Relaxed structures: I-4 Ni3P(101) on P-31m CaSb2O6(11-20)

2 cells of Ni3P(101) on 2 of CaSb2O6(11-20), with [010] along [1-100]; the film is strained by +2.9% and +1.4% in the plane and −2.2% along its normal. The learned potential PET-MAD placed the film on the substrate, for up to three pairs of terminations. DFT then relaxed up to 6 Å on each side of the interface, with the rest of the substrate held and the rest of the film rigid, and the same atoms of each slab alone.

The interface (14 Ca, 72 Ni, 84 O, 24 P and 28 Sb atoms), relaxed in r2SCAN+rVV10:
222
Lattice="0 9.0983 0 -9.9787 0 0 0 0 43.2" pbc="T T F"
O -8.573 7.446 6.748
O -3.583 7.446 6.748
O -8.573 1.649 6.751
O -3.584 1.649 6.751
O -8.768 4.548 6.981
O -3.779 4.548 6.981
Sb -7.787 3.011 7.736
Sb -2.798 3.011 7.736
Sb -7.786 6.086 7.735
Sb -2.797 6.086 7.735
Ca -9.835 9.097 7.711
Ca -4.846 9.097 7.711
O -6.543 4.547 8.196
O -1.554 4.547 8.196
O -6.456 1.754 8.657
O -1.466 1.754 8.657
O -6.455 7.341 8.657
O -1.466 7.341 8.657
O -8.653 2.902 9.499
O -3.663 2.902 9.499
O -8.654 6.196 9.497
O -3.664 6.196 9.497
O -8.58 0 9.676
O -3.59 0 9.676
Sb -7.479 1.523 10.355
Sb -2.489 1.523 10.355
Ca -5.077 4.549 10.36
Ca -0.088 4.549 10.36
Sb -7.48 7.574 10.354
Sb -2.491 7.574 10.354
O -6.377 9.097 11.027
O -1.387 9.097 11.027
O -6.391 2.873 11.334
O -1.401 2.873 11.334
O -6.393 6.223 11.333
O -1.404 6.223 11.333
O -8.575 1.674 12.027
O -3.586 1.674 12.027
O -8.575 7.425 12.027
O -3.586 7.425 12.027
O -8.575 4.549 12.299
O -3.586 4.549 12.299
Ca -4.989 0 12.993
Ca 0 0 12.993
Sb -7.484 3.033 12.993
Sb -2.495 3.033 12.993
Sb -7.484 6.065 12.993
Sb -2.495 6.065 12.993
O -6.393 4.549 13.687
O -1.403 4.549 13.687
O -6.393 1.674 13.959
O -1.403 1.674 13.959
O -6.393 7.425 13.959
O -1.403 7.425 13.959
O -8.575 2.876 14.653
O -3.586 2.876 14.653
O -8.575 6.223 14.653
O -3.586 6.223 14.653
O -8.575 0 14.925
O -3.586 0 14.925
Sb -7.484 1.516 15.619
Sb -2.495 1.516 15.619
Ca -4.989 4.549 15.619
Ca 0 4.549 15.619
Sb -7.484 7.582 15.619
Sb -2.495 7.582 15.619
O -6.393 0 16.313
O -1.403 0 16.313
O -6.393 2.876 16.586
O -1.403 2.876 16.586
O -6.393 6.223 16.586
O -1.403 6.223 16.586
O -8.575 1.674 17.28
O -3.586 1.674 17.28
O -8.575 7.425 17.28
O -3.586 7.425 17.28
O -8.575 4.549 17.552
O -3.586 4.549 17.552
Ca -4.989 0 18.246
Ca 0 0 18.246
Sb -7.484 3.033 18.246
Sb -2.495 3.033 18.246
Sb -7.484 6.065 18.246
Sb -2.495 6.065 18.246
O -6.393 4.549 18.94
O -1.403 4.549 18.94
O -6.4 1.687 19.226
O -1.387 1.697 19.212
O -6.401 7.418 19.208
O -1.407 7.427 19.199
O -8.555 2.893 19.949
O -3.593 2.899 19.893
O -8.586 6.207 19.887
O -3.578 6.217 19.923
O -8.595 0.037 20.199
O -3.594 0.019 20.181
Sb -7.517 7.578 20.846
Sb -2.501 7.602 20.84
Sb -7.468 1.539 20.909
Sb -2.481 1.571 20.862
Ca -9.966 4.51 20.918
Ca -5.01 4.568 20.979
O -1.398 0.012 21.475
O -6.38 9.074 21.461
O -1.338 6.287 21.847
O -6.283 2.773 21.933
O -1.462 2.912 21.902
O -6.411 6.327 21.929
O -8.658 7.391 22.425
O -3.599 1.648 22.453
O -3.553 7.423 22.54
O -8.378 1.536 22.684
O -8.433 4.419 22.749
O -3.53 4.575 22.855
Ca -4.975 0.073 23.146
Ca -0.006 9.021 23.213
Sb -7.608 6.019 23.527
Sb -2.419 6.043 23.459
Sb -2.527 2.858 23.672
Sb -7.253 2.955 23.69
O -6.079 4.662 23.988
O -1.195 1.486 24.184
O -1.387 4.552 24.278
O -5.705 1.775 24.699
O -1.657 7.377 24.657
O -5.823 7.907 24.839
Ni -4.013 2.123 25.643
Ni -5.716 4.89 25.828
Ni -8.337 6.473 25.831
Ni -0.764 1.075 25.933
Ni -2.744 8.377 25.906
Ni -7.896 3.683 25.982
P -4.83 7.784 26.054
Ni -1.586 4.586 26.206
P -9.9 3.17 26.29
P -9.195 8.478 26.312
Ni -7 8.727 26.339
P -3.775 4.09 26.383
Ni -6.203 1.961 26.527
Ni -3.59 6.184 26.778
Ni -0.759 6.948 26.762
Ni -8.579 1.47 26.959
P -2.497 0.94 27.253
Ni -4.575 0.319 27.43
P -7.285 5.313 27.358
Ni -9.453 4.915 27.56
Ni -5.834 6.989 27.866
Ni -3.372 2.811 28.037
Ni -0.876 2.402 28.067
Ni -8.376 7.353 28.076
Ni -0.364 0.021 28.16
Ni -5.225 4.602 28.172
Ni -7.348 3.2 28.396
Ni -2.442 7.792 28.381
Ni -2.001 5.085 28.518
Ni -6.951 0.549 28.614
P -3.879 6.272 29.015
P -8.853 1.682 29.098
Ni -5.19 1.937 29.426
Ni -0.236 6.483 29.428
Ni -2.717 0.934 29.519
Ni -7.683 5.464 29.564
Ni -9.679 3.767 29.715
P -6.907 7.759 29.747
Ni -4.72 8.334 29.666
P -1.927 3.246 29.783
P -6.089 3.858 30.115
P -1.156 8.392 30.109
Ni -8.833 8.799 30.142
Ni -3.816 4.293 30.158
Ni -0.554 1.527 30.573
Ni -5.522 6.1 30.558
Ni -7.584 2.296 30.748
Ni -2.636 6.826 30.722
P -4.306 0.824 31.143
P -9.296 5.373 31.143
Ni -6.433 0.261 31.261
Ni -1.443 4.81 31.261
Ni -2.723 2.46 31.686
Ni -7.712 7.009 31.686
Ni -5.238 2.803 31.814
Ni -0.249 7.352 31.814
Ni -2.242 0.044 31.93
Ni -7.231 4.593 31.93
Ni -9.348 3.266 32.177
Ni -4.358 7.815 32.177
Ni -8.868 0.598 32.402
Ni -3.879 5.147 32.402
P -0.789 1.697 32.779
P -5.778 6.247 32.779
Ni -4.689 0.938 33.324
Ni -7.056 1.9 33.263
Ni -9.679 5.487 33.324
Ni -2.067 6.449 33.263
P -3.804 3.236 33.518
Ni -1.606 3.825 33.465
P -8.793 7.785 33.518
Ni -6.595 8.374 33.465
P -8.034 3.797 33.894
Ni -5.727 4.228 33.88
P -3.045 8.346 33.894
Ni -0.738 8.777 33.88
Ni -2.47 1.526 34.187
Ni -7.46 6.075 34.187
Ni -9.556 2.273 34.515
Ni -4.566 6.822 34.515
Ni -8.356 0.244 35.011
Ni -3.366 4.793 35.011
P -6.206 0.829 35.163
P -1.217 5.378 35.163
Ni -4.585 2.508 35.441
Ni -9.574 7.057 35.441
Ni -4.112 0.053 35.621
Ni -7.079 2.83 35.558
Ni -9.101 4.602 35.621
Ni -2.09 7.379 35.558
Ni -1.402 3.222 35.82
Ni -6.391 7.771 35.82
Ni -0.939 0.636 35.988
Ni -5.928 5.185 35.988
P -2.769 1.653 36.452
P -7.759 6.202 36.452

The strained slab of I-4 Ni3P(101) alone (72 Ni and 24 P atoms), relaxed in r2SCAN+rVV10:
96
Lattice="0 9.0983 0 -9.9787 0 0 0 0 24" pbc="T T F"
Ni -3.427 1.877 6.692
Ni -8.414 6.427 6.692
Ni -0.816 0.929 6.785
P -9.946 3.057 6.843
Ni -5.807 5.478 6.785
P -4.956 7.606 6.843
Ni -7.845 3.673 6.875
Ni -2.856 8.222 6.875
P -4.195 3.896 7.087
P -9.184 8.446 7.087
Ni -1.914 4.07 7.252
Ni -6.902 8.62 7.252
Ni -8.536 1.449 7.67
Ni -5.74 2.403 7.709
Ni -3.548 5.998 7.67
Ni -0.749 6.954 7.709
Ni -4.657 0.257 8.245
P -2.452 0.755 8.206
Ni -9.647 4.806 8.243
P -7.442 5.304 8.207
Ni -0.855 2.406 8.828
Ni -5.845 6.954 8.828
Ni -3.367 2.843 8.923
Ni -8.357 7.393 8.923
Ni -0.312 0.012 9.058
Ni -5.301 4.56 9.058
Ni -7.435 3.211 9.257
Ni -2.446 7.759 9.257
Ni -6.958 0.584 9.434
Ni -1.968 5.133 9.434
P -8.885 1.674 9.856
P -3.896 6.223 9.856
Ni -5.178 1.937 10.277
Ni -0.189 6.486 10.276
Ni -2.706 0.925 10.399
Ni -7.695 5.475 10.399
Ni -9.7 3.795 10.516
Ni -4.711 8.344 10.516
P -1.915 3.23 10.606
P -6.904 7.779 10.606
P -6.129 3.83 10.978
Ni -3.814 4.269 11.008
P -1.139 8.379 10.978
Ni -8.803 8.818 11.008
Ni -0.538 1.536 11.411
Ni -5.527 6.084 11.411
Ni -7.632 2.266 11.57
Ni -2.642 6.815 11.57
P -4.307 0.813 11.991
P -9.296 5.362 11.991
Ni -6.434 0.25 12.11
Ni -1.444 4.799 12.11
Ni -2.723 2.45 12.534
Ni -7.713 6.999 12.534
Ni -5.239 2.792 12.663
Ni -0.249 7.341 12.663
Ni -2.242 0.033 12.779
Ni -7.232 4.582 12.779
Ni -9.348 3.255 13.026
Ni -4.359 7.804 13.026
Ni -8.869 0.587 13.251
Ni -3.88 5.136 13.251
P -0.79 1.687 13.628
P -5.779 6.236 13.628
Ni -7.057 1.889 14.112
Ni -2.068 6.438 14.112
Ni -4.69 0.927 14.173
Ni -9.679 5.476 14.173
Ni -1.606 3.814 14.314
Ni -6.596 8.363 14.314
P -3.805 3.225 14.367
P -8.794 7.774 14.367
P -8.035 3.786 14.742
Ni -5.728 4.217 14.728
P -3.046 8.335 14.742
Ni -0.739 8.766 14.728
Ni -2.471 1.515 15.036
Ni -7.46 6.064 15.036
Ni -9.557 2.262 15.363
Ni -4.567 6.811 15.363
Ni -8.357 0.233 15.859
Ni -3.367 4.782 15.859
P -6.207 0.818 16.012
P -1.218 5.367 16.012
Ni -4.585 2.497 16.29
Ni -9.575 7.046 16.29
Ni -7.08 2.819 16.407
Ni -2.091 7.368 16.407
Ni -4.113 0.042 16.47
Ni -9.102 4.591 16.47
Ni -1.403 3.211 16.669
Ni -6.392 7.76 16.669
Ni -0.94 0.625 16.837
Ni -5.929 5.175 16.837
P -2.77 1.642 17.3
P -7.76 6.191 17.3

The interface (14 Ca, 72 Ni, 84 O, 24 P and 28 Sb atoms), relaxed in r2SCAN+rVV10:
222
Lattice="0 9.0983 0 -9.9787 0 0 0 0 43.2" pbc="T T F"
O -8.573 1.649 6.907
O -3.584 1.649 6.907
O -8.573 7.446 6.904
O -3.583 7.446 6.904
O -8.768 4.548 7.137
O -3.779 4.548 7.137
Sb -7.787 3.011 7.892
Sb -2.798 3.011 7.892
Sb -7.786 6.086 7.891
Sb -2.797 6.086 7.891
Ca -9.835 9.097 7.867
Ca -4.846 9.097 7.867
O -6.543 4.547 8.352
O -1.554 4.547 8.352
O -6.456 1.754 8.813
O -1.466 1.754 8.813
O -6.455 7.341 8.813
O -1.466 7.341 8.813
O -8.653 2.902 9.655
O -3.663 2.902 9.655
O -8.654 6.196 9.653
O -3.664 6.196 9.653
O -8.58 0 9.832
O -3.59 0 9.832
Sb -7.479 1.523 10.511
Sb -2.489 1.523 10.511
Ca -5.077 4.549 10.516
Ca -0.088 4.549 10.516
Sb -7.48 7.574 10.51
Sb -2.491 7.574 10.51
O -6.377 9.097 11.182
O -1.387 9.097 11.182
O -6.391 2.873 11.49
O -1.401 2.873 11.49
O -6.393 6.223 11.489
O -1.404 6.223 11.489
O -8.575 1.674 12.183
O -3.586 1.674 12.183
O -8.575 7.425 12.183
O -3.586 7.425 12.183
O -8.575 4.549 12.455
O -3.586 4.549 12.455
Ca -4.989 0 13.149
Ca 0 0 13.149
Sb -7.484 3.033 13.149
Sb -2.495 3.033 13.149
Sb -7.484 6.065 13.149
Sb -2.495 6.065 13.149
O -6.393 4.549 13.843
O -1.403 4.549 13.843
O -6.393 1.674 14.115
O -1.403 1.674 14.115
O -6.393 7.425 14.115
O -1.403 7.425 14.115
O -8.575 2.876 14.809
O -3.586 2.876 14.809
O -8.575 6.223 14.809
O -3.586 6.223 14.809
O -8.575 0 15.081
O -3.586 0 15.081
Sb -7.484 1.516 15.775
Sb -2.495 1.516 15.775
Ca -4.989 4.549 15.775
Ca 0 4.549 15.775
Sb -7.484 7.582 15.775
Sb -2.495 7.582 15.775
O -6.393 0 16.469
O -1.403 0 16.469
O -6.393 2.876 16.741
O -1.403 2.876 16.741
O -6.393 6.223 16.741
O -1.403 6.223 16.741
O -8.575 1.674 17.435
O -3.586 1.674 17.435
O -8.575 7.425 17.435
O -3.586 7.425 17.435
O -8.575 4.549 17.708
O -3.586 4.549 17.708
Ca -4.989 0 18.402
Ca 0 0 18.402
Sb -7.484 3.033 18.402
Sb -2.495 3.033 18.402
Sb -7.484 6.065 18.402
Sb -2.495 6.065 18.402
O -6.393 4.549 19.096
O -1.403 4.549 19.096
O -6.412 1.665 19.371
O -1.362 1.716 19.374
O -6.4 7.39 19.395
O -1.372 7.399 19.373
O -3.577 2.903 20.04
O -8.573 2.88 20.081
O -8.602 6.186 20.064
O -3.565 6.215 20.073
O -3.522 0.018 20.245
O -8.603 9.034 20.337
Sb -7.53 1.465 21.005
Sb -2.481 1.549 21
Ca -5.019 4.548 21.047
Sb -2.478 7.597 21.006
Ca -0.043 4.549 21.117
Sb -7.502 7.501 21.062
O -6.402 9.057 21.638
O -1.392 0.032 21.683
O -6.479 6.134 22.041
O -6.376 2.759 22.054
O -1.45 2.837 22.125
O -1.414 6.307 22.125
O -3.702 1.702 22.502
O -3.568 7.578 22.617
O -8.572 1.595 22.682
O -8.508 7.482 22.769
O -3.632 4.568 22.944
O -8.535 4.574 23.012
Ca -5.021 0.196 23.35
Ca -0.062 8.943 23.477
Sb -7.495 3.048 23.643
Sb -2.679 2.993 23.739
Sb -2.626 6.135 23.727
Sb -7.423 6.103 23.869
O -5.584 7.273 24.186
O -6.189 4.477 24.365
O -1.487 4.589 24.37
O -0.489 1.593 24.905
O -6.303 1.429 25.018
O -1.371 7.454 24.972
P -5.282 7.447 25.731
P -9.816 2.738 25.815
Ni -7.762 2.388 25.869
Ni -3.074 7.17 25.871
Ni -1.411 4.195 26.27
Ni -5.571 4.724 26.271
Ni -6.747 9.075 26.289
Ni -2.598 1.924 26.43
Ni -5.301 2.207 26.5
Ni -8.929 4.686 26.538
Ni -7.257 6.623 26.455
Ni -0.548 7.08 26.645
Ni -4.261 0.008 26.723
Ni -0.264 0.629 26.715
P -3.7 3.733 27.054
P -8.681 8.237 27.143
Ni -7.168 3.614 27.845
Ni -2.752 5.678 27.837
Ni -4.871 6.843 27.761
Ni -2.292 8.344 27.83
Ni -9.928 2.841 27.929
Ni -7.977 1.154 28.046
P -0.614 5.205 27.999
P -5.766 0.737 28.152
P -6.635 5.663 28.306
P -1.612 1.279 28.356
Ni -8.821 6.379 28.417
Ni -3.877 1.798 28.485
Ni -2.117 3.507 28.839
Ni -4.887 4.309 28.793
Ni -6.995 8.05 28.792
Ni -9.956 8.791 28.943
P -3.35 7.243 29.382
P -8.338 2.766 29.469
Ni -1.184 6.75 29.539
Ni -6.163 2.274 29.623
Ni -9.904 4.411 29.958
Ni -4.873 8.899 29.971
Ni -2.404 0.223 30.097
Ni -7.408 4.759 30.096
Ni -0.44 1.973 30.216
Ni -5.442 6.498 30.181
Ni -3.283 5.197 30.442
Ni -8.278 0.63 30.476
Ni -3.746 2.567 30.734
Ni -8.736 7.107 30.701
P -1.821 3.642 31.078
P -6.81 8.191 31.078
Ni -5.548 3.898 31.498
Ni -0.558 8.448 31.498
Ni -8.03 2.895 31.607
Ni -3.04 7.444 31.607
P -3.819 0.636 31.809
Ni -6.005 1.173 31.753
P -8.809 5.185 31.809
Ni -1.016 5.723 31.753
P -9.581 1.239 32.165
Ni -1.887 1.675 32.188
P -4.592 5.788 32.165
Ni -6.876 6.224 32.188
Ni -0.213 3.484 32.687
Ni -5.202 8.033 32.687
Ni -3.072 4.208 32.759
Ni -8.061 8.757 32.759
P -6.429 2.767 33.199
P -1.44 7.316 33.199
Ni -4.304 2.222 33.347
Ni -9.293 6.771 33.347
Ni -7.956 4.403 33.676
Ni -2.967 8.952 33.676
Ni -0.5 0.196 33.847
Ni -5.489 4.745 33.847
Ni -8.461 1.962 33.926
Ni -3.471 6.511 33.926
Ni -6.334 0.687 34.242
Ni -1.344 5.236 34.242
Ni -1.943 2.415 34.526
Ni -6.932 6.964 34.526
P -9.924 3.649 34.898
P -4.934 8.199 34.898
Ni -3.637 4.009 35.192
Ni -8.627 8.558 35.192
Ni -5.96 2.872 35.35
Ni -0.971 7.421 35.35
Ni -4.018 1.14 35.471
Ni -9.007 5.69 35.471
P -1.842 0.511 35.691
P -6.831 5.06 35.691
Ni -9.946 1.627 35.884
Ni -4.957 6.176 35.884
P -7.657 1.256 36.034
P -2.668 5.805 36.034
Ni -8.188 3.384 36.122
Ni -3.199 7.933 36.122
Ni -1.437 4.041 36.345
Ni -6.427 8.59 36.345

The strained slab of I-4 Ni3P(101) alone (72 Ni and 24 P atoms), relaxed in r2SCAN+rVV10:
96
Lattice="0 9.0983 0 -9.9787 0 0 0 0 24" pbc="T T F"
P -0.358 2.807 6.64
P -5.347 7.358 6.639
Ni -8.254 2.409 7.03
Ni -3.265 6.961 7.029
Ni -1.837 4.396 7.28
Ni -6.826 8.949 7.278
Ni -4.333 0.165 7.425
Ni -9.322 4.713 7.425
Ni -2.251 1.979 7.539
Ni -7.238 6.532 7.54
Ni -0.107 0.697 7.671
Ni -5.094 5.247 7.67
Ni -5.727 2.417 7.917
Ni -0.736 6.97 7.919
P -3.772 3.523 8.043
P -8.76 8.074 8.044
Ni -7.397 3.945 8.702
Ni -2.407 8.495 8.702
Ni -9.947 2.864 8.913
Ni -4.957 7.414 8.913
P -5.75 0.576 9.049
Ni -7.936 1.154 9.012
P -0.761 5.126 9.047
Ni -2.946 5.705 9.011
P -1.442 1.208 9.392
Ni -3.824 1.645 9.412
P -6.431 5.756 9.391
Ni -8.812 6.193 9.411
Ni -2.15 3.457 9.866
Ni -4.9 4.129 9.9
Ni -7.139 8.005 9.867
Ni -9.889 8.678 9.9
P -8.298 2.785 10.408
P -3.308 7.334 10.408
Ni -6.192 2.177 10.564
Ni -1.203 6.726 10.564
Ni -9.891 4.379 10.983
Ni -4.901 8.927 10.985
Ni -2.391 0.197 11.082
Ni -7.381 4.745 11.082
Ni -0.408 1.961 11.226
Ni -5.398 6.509 11.225
Ni -8.271 0.619 11.46
Ni -3.281 5.168 11.459
Ni -3.757 2.511 11.699
Ni -8.747 7.06 11.699
P -1.829 3.618 12.081
P -6.818 8.167 12.081
Ni -5.556 3.875 12.501
Ni -0.566 8.424 12.501
Ni -8.037 2.871 12.611
Ni -3.048 7.42 12.611
P -3.827 0.612 12.813
Ni -6.013 1.149 12.757
P -8.817 5.161 12.813
Ni -1.023 5.699 12.757
P -9.589 1.215 13.168
Ni -1.895 1.651 13.191
P -4.599 5.764 13.168
Ni -6.884 6.2 13.191
Ni -0.221 3.46 13.69
Ni -5.21 8.009 13.69
Ni -3.079 4.184 13.762
Ni -8.069 8.733 13.762
P -6.437 2.743 14.203
P -1.447 7.293 14.203
Ni -4.312 2.198 14.35
Ni -9.301 6.747 14.35
Ni -7.964 4.379 14.679
Ni -2.974 8.928 14.679
Ni -0.508 0.172 14.85
Ni -5.497 4.721 14.85
Ni -8.468 1.938 14.929
Ni -3.479 6.487 14.929
Ni -6.342 0.663 15.246
Ni -1.352 5.212 15.246
Ni -1.951 2.391 15.529
Ni -6.94 6.94 15.529
P -9.932 3.626 15.902
P -4.942 8.175 15.902
Ni -3.645 3.985 16.195
Ni -8.634 8.534 16.195
Ni -5.968 2.848 16.353
Ni -0.979 7.398 16.353
Ni -4.026 1.117 16.474
Ni -9.015 5.666 16.474
P -1.849 0.487 16.694
P -6.839 5.036 16.694
Ni -9.954 1.603 16.887
Ni -4.965 6.152 16.887
P -7.665 1.232 17.037
P -2.676 5.781 17.037
Ni -8.196 3.36 17.125
Ni -3.207 7.909 17.125
Ni -1.445 4.017 17.348
Ni -6.434 8.566 17.348

The interface (14 Ca, 72 Ni, 84 O, 24 P and 28 Sb atoms), relaxed in r2SCAN+rVV10:
222
Lattice="0 9.0983 0 -9.9787 0 0 0 0 43.2" pbc="T T F"
O -8.573 1.649 6.98
O -3.584 1.649 6.98
O -8.573 7.446 6.977
O -3.583 7.446 6.977
O -8.768 4.548 7.21
O -3.779 4.548 7.21
Ca -9.835 9.097 7.939
Ca -4.846 9.097 7.939
Sb -7.787 3.011 7.965
Sb -2.798 3.011 7.965
Sb -7.786 6.086 7.963
Sb -2.797 6.086 7.963
O -6.543 4.547 8.425
O -1.554 4.547 8.425
O -6.456 1.754 8.886
O -1.466 1.754 8.886
O -6.455 7.341 8.886
O -1.466 7.341 8.886
O -8.653 2.902 9.728
O -3.663 2.902 9.728
O -8.654 6.196 9.725
O -3.664 6.196 9.725
O -8.58 0 9.904
O -3.59 0 9.904
Sb -7.479 1.523 10.584
Sb -2.489 1.523 10.584
Ca -5.077 4.549 10.589
Ca -0.088 4.549 10.589
Sb -7.48 7.574 10.582
Sb -2.491 7.574 10.582
O -6.377 9.097 11.255
O -1.387 9.097 11.255
O -6.391 2.873 11.563
O -1.401 2.873 11.563
O -6.393 6.223 11.562
O -1.404 6.223 11.562
O -8.575 1.674 12.255
O -3.586 1.674 12.255
O -8.575 7.425 12.255
O -3.586 7.425 12.255
O -8.575 4.549 12.528
O -3.586 4.549 12.528
Ca -4.989 0 13.222
Ca 0 0 13.222
Sb -7.484 3.033 13.222
Sb -2.495 3.033 13.222
Sb -7.484 6.065 13.222
Sb -2.495 6.065 13.222
O -6.393 4.549 13.916
O -1.403 4.549 13.916
O -6.393 1.674 14.188
O -1.403 1.674 14.188
O -6.393 7.425 14.188
O -1.403 7.425 14.188
O -8.575 2.876 14.882
O -3.586 2.876 14.882
O -8.575 6.223 14.882
O -3.586 6.223 14.882
O -8.575 0 15.154
O -3.586 0 15.154
Sb -7.484 1.516 15.848
Sb -2.495 1.516 15.848
Ca -4.989 4.549 15.848
Ca 0 4.549 15.848
Sb -7.484 7.582 15.848
Sb -2.495 7.582 15.848
O -6.393 0 16.542
O -1.403 0 16.542
O -6.393 2.876 16.814
O -1.403 2.876 16.814
O -6.393 6.223 16.814
O -1.403 6.223 16.814
O -8.575 1.674 17.508
O -3.586 1.674 17.508
O -8.575 7.425 17.508
O -3.586 7.425 17.508
O -8.575 4.549 17.78
O -3.586 4.549 17.78
Ca -4.989 0 18.474
Ca 0 0 18.474
Sb -7.484 3.033 18.474
Sb -2.495 3.033 18.474
Sb -7.484 6.065 18.474
Sb -2.495 6.065 18.474
O -6.393 4.549 19.169
O -1.403 4.549 19.169
O -1.458 1.65 19.399
O -6.362 1.687 19.432
O -6.351 7.407 19.42
O -1.469 7.442 19.428
O -8.542 6.24 20.114
O -3.63 6.204 20.147
O -8.525 2.885 20.18
O -3.598 2.916 20.166
O -8.536 0.017 20.475
O -3.704 0.042 20.517
Sb -7.389 1.548 21.124
Sb -2.506 1.564 21.09
Sb -7.402 7.564 21.079
Sb -2.576 7.579 21.092
Ca -9.922 4.648 21.157
Ca -4.977 4.544 21.265
O -1.411 0.007 21.535
O -6.302 9.077 21.701
O -1.26 2.887 21.9
O -1.406 6.325 22.049
O -6.271 2.793 22.197
O -6.34 6.284 22.196
O -8.624 7.286 22.581
O -8.355 1.507 22.853
O -3.252 1.676 22.932
O -8.325 4.424 22.937
O -3.475 7.488 22.879
Ca -9.941 8.985 23.07
Ca -4.906 0.103 23.434
O -3.415 4.501 23.355
Sb -1.885 2.99 23.772
Sb -7.598 6.064 23.785
Sb -7.419 2.92 23.939
Sb -2.256 6.164 23.88
O -0.881 4.697 24.011
O -0.612 1.62 24.365
O -6.168 4.686 24.505
O -6.599 7.895 24.549
O -0.925 7.538 24.631
O -5.943 1.737 24.713
Ni -4.195 4.964 25.229
Ni -9.12 0.934 25.475
Ni -9.272 6.963 25.559
Ni -4.508 2.318 25.808
P -7.457 8.2 25.883
P -2.68 3.424 26.161
Ni -8.491 3.091 26.386
Ni -6.258 4.063 26.39
Ni -1.214 8.291 26.423
Ni -6.682 1.056 26.518
Ni -3.611 7.309 26.493
Ni -1.755 5.442 26.637
P -4.385 0.351 26.723
P -9.482 5.045 26.667
P -5.242 5.871 27.022
P -0.372 1.162 27.147
Ni -7.544 6.224 27.059
Ni -2.569 1.479 27.191
Ni -0.825 3.319 27.475
Ni -5.843 7.986 27.516
Ni -8.768 8.726 27.607
Ni -3.933 4.179 27.728
P -7.039 2.715 28.022
P -2.094 7.118 28.079
Ni -4.97 2.011 28.241
Ni -9.951 6.614 28.178
Ni -8.642 4.319 28.619
Ni -6.174 4.722 28.747
Ni -3.647 8.782 28.707
Ni -1.166 0.016 28.781
Ni -9.129 1.913 28.855
Ni -4.163 6.43 28.919
Ni -7.033 0.549 29.088
Ni -2.069 5.048 29.123
Ni -2.534 2.452 29.409
Ni -7.508 6.984 29.367
P -0.591 3.521 29.736
P -5.607 8.079 29.765
Ni -4.373 3.804 30.175
Ni -9.304 8.333 30.168
Ni -6.796 2.789 30.254
Ni -1.811 7.286 30.301
Ni -4.786 1.052 30.43
Ni -9.771 5.599 30.406
P -2.579 0.513 30.499
P -7.579 5.064 30.487
P -8.354 1.126 30.826
Ni -0.665 1.553 30.875
P -3.37 5.657 30.856
Ni -5.655 6.102 30.875
Ni -8.958 3.371 31.314
Ni -3.969 7.92 31.314
Ni -1.876 4.091 31.439
Ni -6.865 8.641 31.439
P -5.189 2.657 31.851
P -0.2 7.206 31.851
Ni -3.062 2.07 32.01
Ni -8.051 6.619 32.01
Ni -6.775 4.296 32.421
Ni -1.786 8.845 32.421
Ni -9.266 0.105 32.549
Ni -4.277 4.654 32.549
Ni -7.258 1.859 32.641
Ni -2.269 6.409 32.641
Ni -5.139 0.522 32.886
Ni -0.15 5.071 32.886
Ni -0.602 2.397 33.136
Ni -5.591 6.946 33.136
P -8.663 3.508 33.565
P -3.674 8.057 33.565
Ni -2.429 3.764 33.923
Ni -7.418 8.313 33.923
Ni -4.79 2.733 33.974
Ni -9.779 7.282 33.974
P -0.707 0.487 34.288
Ni -2.94 1.014 34.28
P -5.696 5.036 34.288
Ni -7.93 5.563 34.28
P -6.471 1.129 34.621
P -1.481 5.678 34.621
Ni -8.727 1.551 34.679
Ni -3.738 6.1 34.679
Ni -6.952 3.303 34.938
Ni -1.962 7.852 34.938
Ni -9.971 4.075 35.155
Ni -4.981 8.625 35.155
Ni -1.167 2.096 35.632
Ni -6.156 6.645 35.632
P -3.233 2.643 35.786
P -8.222 7.192 35.786
Ni -4.71 4.213 35.973
Ni -9.699 8.762 35.973
Ni -5.146 1.728 36.173
Ni -2.231 4.526 36.236
Ni -0.156 6.277 36.173
Ni -7.22 9.075 36.236
